Relaxed structures: amorphous Fe69P24Mo7

A learned potential made each cell by melting and quenching, and DFT then relaxed it at 0 K.

A cell of the glass, with its volume free (69 Fe, 7 Mo and 24 P atoms), relaxed in r2SCAN:
100
Lattice="10.6656 0 0 0 10.6656 0 0 0 10.6656" pbc="T T T"
Fe 7.13 7.55 0.093
Fe 6.102 2.132 0.196
Fe 2.659 4.741 0.218
Fe 7.034 4.973 0.192
P 4.802 4.008 0.289
P 4.903 8.083 0.39
P 1.334 8.652 0.368
Fe 0.822 6.168 0.589
Fe 6.251 9.929 0.555
Fe 9.525 7.469 0.812
P 4.403 0.696 0.901
Fe 8.161 0.802 1.11
Fe 9.551 4.583 1.17
Mo 1.977 0.453 1.34
P 1.552 2.899 1.291
P 7.836 3.06 1.415
Fe 3.096 7.041 1.385
P 8.292 9.208 1.511
Fe 10.465 10.036 1.734
Fe 3.719 2.798 1.835
Fe 10.112 2.162 1.913
Fe 7.853 6.192 2.147
Fe 5.457 6.975 2.343
Fe 4.365 9.401 2.378
Mo 5.987 4.139 2.54
Fe 0.978 7.787 2.462
Fe 6.051 1.249 2.568
Fe 1.739 5.046 2.696
P 10.197 6.117 2.701
P 3.935 5.412 3.069
Fe 6.829 9.508 3.126
P 2.21 9.469 3.163
Fe 3.569 0.945 3.326
Fe 8.755 0.252 3.38
Fe 8 2.724 3.54
Fe 1.488 2.712 3.553
Mo 9.308 8.253 3.553
Fe 0.77 0.313 3.969
Fe 10.132 4.226 3.989
P 7.064 7.316 4.08
Mo 2.961 7.367 4.12
P 10.004 2.038 4.25
Fe 3.862 3.353 4.2
Fe 7.768 5.138 4.419
P 5.319 10.534 4.374
Fe 0.522 6.416 4.742
Fe 5.227 8.364 4.739
P 6.21 3.255 4.891
Fe 5.301 5.797 4.953
Fe 7.106 1.032 5.17
P 2.423 1.405 5.232
Fe 3.22 9.928 5.161
Fe 0.947 8.802 5.385
Fe 2.882 5.24 5.527
Fe 7.824 9.182 5.487
Fe 9.586 0.383 5.641
Fe 4.648 1.519 5.723
P 0.796 4.395 5.785
P 9.609 7.638 5.908
Fe 8.665 2.973 5.964
Fe 9.352 5.399 6.407
Fe 4.661 3.835 6.6
Fe 6.84 4.782 6.62
Fe 6.453 7.397 6.596
Fe 3.68 7.989 6.614
Fe 1.057 0.353 6.678
Fe 5.615 9.938 6.705
Fe 2.376 2.917 6.808
Fe 1.617 6.611 7.03
P 7.869 0.184 7.144
Mo 9.781 9.353 7.546
Fe 6.836 2.216 7.586
Fe 4.689 6.065 7.592
P 1.586 8.842 7.641
Fe 10.655 3.791 7.834
Mo 3.349 10.54 7.778
Fe 9.606 1.613 7.969
P 4.568 2.021 7.962
P 8.303 4.082 8.134
Fe 7.216 9.06 8.443
P 1.18 1.828 8.472
Fe 3.018 4.558 8.456
Fe 7.107 6.203 8.646
Fe 5.016 8.364 8.751
Fe 5.773 4.006 8.853
P 1.019 5.541 9.072
P 8.869 7.655 9.088
Fe 5.404 0.308 9.241
Fe 0.414 7.689 9.249
Fe 1.129 10.313 9.335
Fe 7.827 0.606 9.4
Fe 2.842 7.197 9.472
Fe 9.372 5.505 9.595
Mo 3.12 2.08 9.873
Fe 8.608 2.893 9.997
Fe 4.886 6.046 10.081
Fe 0.477 3.588 10.179
Fe 9.429 9.647 10.183
Fe 10.394 1.247 10.4
Fe 3.428 9.65 10.383

A cell of the glass, with its volume free (69 Fe, 7 Mo and 24 P atoms), relaxed in r2SCAN:
100
Lattice="10.6366 0 0 0 10.6366 0 0 0 10.6366" pbc="T T T"
Mo 1.304 9.964 0.112
Fe 1.215 3.323 0.208
Fe 8.729 5.227 0.227
Fe 2.626 7.485 0.27
P 5.005 7.919 0.438
Fe 8.833 9.341 0.364
Fe 10.149 1.251 0.456
Fe 6.233 10.112 0.821
Fe 3.502 3.143 1.115
P 2.08 5.276 1.177
Fe 4.338 5.891 1.287
Fe 8.638 2.999 1.416
Fe 3.93 0.222 1.538
Fe 6.003 1.921 1.597
Mo 7.163 7.247 1.555
Mo 0.219 7.49 1.58
P 8.268 0.77 1.745
Fe 6.353 4.459 1.72
Fe 1.68 1.26 1.889
Fe 10.585 4.92 2.078
Fe 2.302 9.005 2.183
P 0.039 2.593 2.32
P 8.378 5.092 2.462
Mo 10.477 10.052 2.498
P 8.931 8.233 2.789
Mo 4.844 8.501 2.816
P 3.412 1.923 3.044
Fe 2.551 6.394 3.042
Fe 7.383 9.856 3.001
Fe 1.919 3.718 3.101
P 5.505 6.141 3.239
Fe 4.869 3.671 3.507
Fe 7.193 2.463 3.567
Fe 5.169 0.822 3.792
Fe 9.11 0.983 4.035
P 0.649 5.718 4.028
Fe 9.729 3.653 4.146
Fe 9.188 6.43 4.054
Fe 2.594 10.55 4.119
Fe 0.69 8.053 4.29
P 2.984 8.288 4.297
Fe 0.925 1.707 4.354
Fe 7.137 4.806 4.391
Fe 6.909 7.335 4.613
P 3.155 4.707 4.724
P 6.003 9.525 4.69
Fe 8.796 9.081 4.94
P 0.205 10.18 4.914
Fe 3.224 2.297 5.272
P 8.403 2.429 5.573
Fe 1.112 3.999 5.584
Fe 6.935 0.678 5.684
Fe 5.655 2.809 5.657
Fe 5.067 5.451 5.712
Fe 2.498 6.633 5.764
Fe 4.775 7.92 5.771
Fe 4.434 0.071 6.114
Fe 0.231 6.109 6.203
P 8.758 7.181 6.227
Fe 9.255 0.271 6.474
Fe 9.137 4.491 6.495
Fe 2.566 9.005 6.465
Fe 1.321 0.451 6.591
P 6.864 4.493 6.661
Fe 0.073 8.554 6.824
Fe 6.775 9.081 6.767
Fe 10.301 2.392 7.001
P 1.962 2.533 7.135
Fe 3.026 4.727 7.122
Fe 6.684 6.742 7.379
P 4.86 1.992 7.601
Mo 7.559 2.352 7.833
P 4.572 9.033 7.844
Fe 4.182 6.78 7.95
Fe 8.692 8.534 8.135
Fe 5.269 4.175 8.237
Fe 0.845 4.322 8.243
Fe 1.663 6.946 8.201
P 7.805 10.537 8.23
Fe 3.186 0.451 8.312
Fe 9.726 6.226 8.303
P 1.35 9.61 8.375
Fe 5.732 0.164 8.468
Fe 7.728 4.964 8.677
Fe 9.955 0.138 8.831
Fe 1.03 1.688 9.024
Fe 3.188 3.016 8.988
Mo 9.514 3.215 9.417
Fe 6.4 8.537 9.392
Fe 10.602 8.098 9.643
Fe 3.025 5.308 9.666
Fe 5.961 6.082 9.923
P 8.171 7.148 9.87
Fe 5.048 1.705 10.062
Fe 3.973 9.639 10.081
Fe 7.756 1.085 10.188
Fe 0.501 5.706 10.215
Fe 6.967 3.36 10.279
P 2.757 1.302 10.502
P 4.919 4.133 10.468

A cell of the glass, with its volume free (69 Fe, 7 Mo and 24 P atoms), relaxed in r2SCAN:
100
Lattice="10.6213 0 0 0 10.6213 0 0 0 10.6213" pbc="T T T"
Fe 7.395 5.752 0.04
Fe 5.913 10.591 0.18
P 0.264 2.768 0.303
Fe 1.39 4.906 0.748
Fe 8.646 3.679 0.815
P 3.371 3.948 0.766
Fe 4.413 8.546 0.899
P 1.445 7.099 0.971
Fe 0.578 10.523 0.963
Fe 3.061 0.139 1.119
P 7.608 1.244 1.205
Fe 8.538 9.812 1.151
Fe 9.915 6.101 1.378
P 8.081 7.58 1.357
Mo 5.545 4.305 1.537
Fe 1.943 2.214 1.628
Fe 3.515 6.282 1.933
Fe 6.035 6.901 2.026
Fe 0.067 8.5 2.021
Fe 5.286 1.395 2.084
Mo 9.848 1.592 2.231
Fe 0.155 4.038 2.53
Fe 2.387 8.66 2.457
Fe 7.849 5.347 2.576
Fe 6.491 9.178 2.627
Fe 7.126 2.893 2.698
P 4.274 10.04 2.889
Fe 2.732 4.125 2.973
Fe 1.152 6.297 3.242
Fe 1.264 0.111 3.306
P 9.635 9.932 3.3
Fe 8.872 7.62 3.415
Fe 7.686 0.644 3.481
Fe 3.273 1.57 3.52
P 5.15 5.479 3.649
Fe 4.377 7.763 3.762
Fe 9.101 3.248 3.965
P 9.591 5.525 4.015
Fe 0.902 2.336 4.255
Fe 5.028 3.188 4.328
Fe 5.527 0.676 4.642
Fe 6.73 7.022 4.62
P 2.139 7.842 4.674
Fe 7.128 4.529 4.778
Fe 3.11 5.714 4.849
Fe 7.945 9.284 4.801
Fe 3.012 9.872 4.88
Fe 9.613 0.865 4.968
P 7.24 2.265 5.011
P 2.734 3.427 5.105
Fe 0.609 4.577 5.172
P 5.66 9.07 5.214
Fe 0.178 9.046 5.331
P 1.232 0.483 5.677
Fe 9.252 7.092 5.81
Fe 3.505 1.418 5.963
Fe 5.241 5.584 6.06
Fe 1.175 6.69 6.372
Fe 3.972 7.778 6.378
Mo 9.138 3.056 6.468
Mo 7.341 0.467 6.72
P 7.538 5.702 6.711
P 8.923 9.219 6.81
Fe 1.345 2.438 6.868
Fe 6.364 3.353 6.932
Fe 3.982 3.618 6.99
Fe 6.726 8.176 7.042
Fe 4.602 10.15 6.969
P 1.13 4.622 7.4
Mo 10.134 0.657 7.523
Fe 9.734 5.426 7.489
Fe 2.12 10.106 7.636
Fe 3.211 5.777 7.693
Fe 0.065 8.351 7.894
P 3.312 1.699 8.245
P 2.277 7.781 8.172
Fe 5.928 6.252 8.315
Fe 5.551 1.545 8.405
P 8.056 2.019 8.43
Fe 8.433 7.171 8.467
P 6.108 9.864 8.62
Fe 7.741 4.337 8.666
Fe 10.212 3.26 8.844
Fe 4.462 8.138 8.885
Fe 8.373 9.683 9.051
Mo 2.291 3.677 9.234
Fe 0.741 6.286 9.261
Mo 4.942 4.26 9.391
P 0.012 10.005 9.487
Fe 3.891 10.387 9.467
Fe 1.582 1.103 9.658
P 9.427 5.368 9.811
Fe 3.053 6.378 10.059
Fe 9.265 1.211 10.153
Fe 6.716 8.229 10.242
Fe 1.913 8.867 10.195
Fe 6.73 2.622 10.271
Fe 9.729 7.979 10.369
Fe 4.117 1.954 10.583
P 5.198 6.434 10.596

A cell of the glass, with its volume free (69 Fe, 7 Mo and 24 P atoms), relaxed in r2SCAN:
100
Lattice="10.6782 0 0 0 10.6782 0 0 0 10.6782" pbc="T T T"
Fe 2.55 1.351 0.2
P 1.194 7.688 0.301
Fe 9.606 2.445 0.644
Fe 7.937 4.505 0.617
Fe 9.564 6.581 0.586
Mo 10.207 9.335 0.558
Fe 2.111 9.727 0.729
Fe 5.236 5.752 0.795
Fe 1.951 5.535 0.859
P 7.479 1.536 1.091
P 10.375 4.453 1.198
P 0.472 0.815 1.256
Fe 5.891 3.053 1.378
Fe 4.64 0.477 1.517
Fe 7.241 6.883 1.589
Mo 4.627 8.277 1.608
Fe 1.673 3.177 1.675
Fe 7.108 9.898 1.809
Fe 3.843 4.371 2.393
Fe 9.103 0.43 2.455
P 6.815 4.838 2.537
Fe 9.026 8.314 2.462
P 3.346 6.463 2.625
Fe 1.64 7.912 2.609
Fe 2.234 1.035 2.775
Fe 8.169 3.046 2.849
P 3.07 9.65 2.763
P 4.329 2.161 2.901
Fe 9.163 5.428 2.912
Fe 10.627 2.284 3.134
Fe 1.132 5.151 3.153
P 6.441 8.282 3.248
Mo 6.644 1.21 3.441
Fe 5.522 6.307 3.546
P 10.481 7.12 3.736
Fe 5.153 10.001 3.771
Fe 5.641 3.639 3.943
Fe 2.607 3.063 4.153
Fe 7.97 9.661 4.243
Fe 10.449 9.483 4.284
Fe 8.123 7.115 4.454
Fe 3.858 7.942 4.517
P 9.297 3.644 4.598
Fe 2.197 9.759 4.748
P 0.962 0.962 4.806
Fe 3.731 5.374 4.79
Fe 9.204 1.087 5.135
Fe 7.439 4.914 5.063
Fe 4.791 1.823 5.294
Fe 10.172 5.57 5.38
Fe 0.582 3.11 5.463
P 1.646 5.091 5.493
Fe 1.085 7.714 5.614
Fe 7.164 2.572 5.773
P 4.342 10.127 5.819
Mo 6.635 0.048 6.082
P 5.295 4.161 6.064
P 7.071 8.327 6.1
Fe 5.779 6.442 6.194
Mo 2.726 1.103 6.464
Fe 9.169 9.117 6.507
Fe 3.074 3.73 6.722
Fe 0.549 10.235 6.797
Mo 9.055 3.611 7.005
Fe 8.157 6.404 7.027
Fe 2.888 8.841 6.956
Fe 2.887 6.362 7.067
P 10.426 6.424 7.377
Fe 8.862 0.805 7.545
Fe 0.537 1.911 7.495
Fe 0.8 4.381 7.614
Fe 5.091 2.489 7.674
Fe 6.814 4.508 7.738
P 4.708 7.662 7.794
Fe 0.895 8.295 8.162
Fe 4.782 9.991 8.152
Fe 7.286 8.943 8.331
P 6.634 0.755 8.369
Fe 2.605 2.397 8.659
Fe 4.758 5.672 8.85
P 9.758 9.674 8.772
Fe 2.428 10.563 8.776
P 2.642 4.816 8.907
Fe 9.299 7.459 8.996
P 9.587 2.478 9.072
Fe 9.294 4.858 9.3
Fe 0.885 6.137 9.363
Fe 2.994 7.926 9.461
Fe 0.372 0.779 9.617
Fe 7.355 2.472 9.62
Fe 7.239 6.234 9.572
Fe 4.848 1.573 9.94
P 5.942 4.081 9.93
Fe 0.893 3.487 9.971
Fe 5.502 7.909 9.952
Fe 8.514 0.35 10.115
P 4.068 9.86 10.354
Fe 6.259 10.335 10.352
Mo 3.674 3.685 10.674
Fe 7.873 8.484 10.661
